Relaxed surfaces of InY2Te4 (R-3m)

Miller indices refer to the conventional cell with roughly a = 4.3 Å, c = 43.0 Å. A slab's termination, or an adsorbate's site, needn't be the most stable one. Unless it was free, the lattice is the bulk crystal's, which may come from another functional.

A (0001) slab (1 In, 4 Te and 2 Y atoms), relaxed in r2SCAN+rVV10:
7
Lattice="4.343 0 0 -2.1715 3.7612 0 0 0 26.3024" pbc="T T F"
Te 0 0 7.648
Y 0 2.507 9.236
Te 2.172 1.254 11.26
In 0 0 13.151
Te 0 2.507 15.043
Y 2.172 1.254 17.066
Te 0 0 18.654
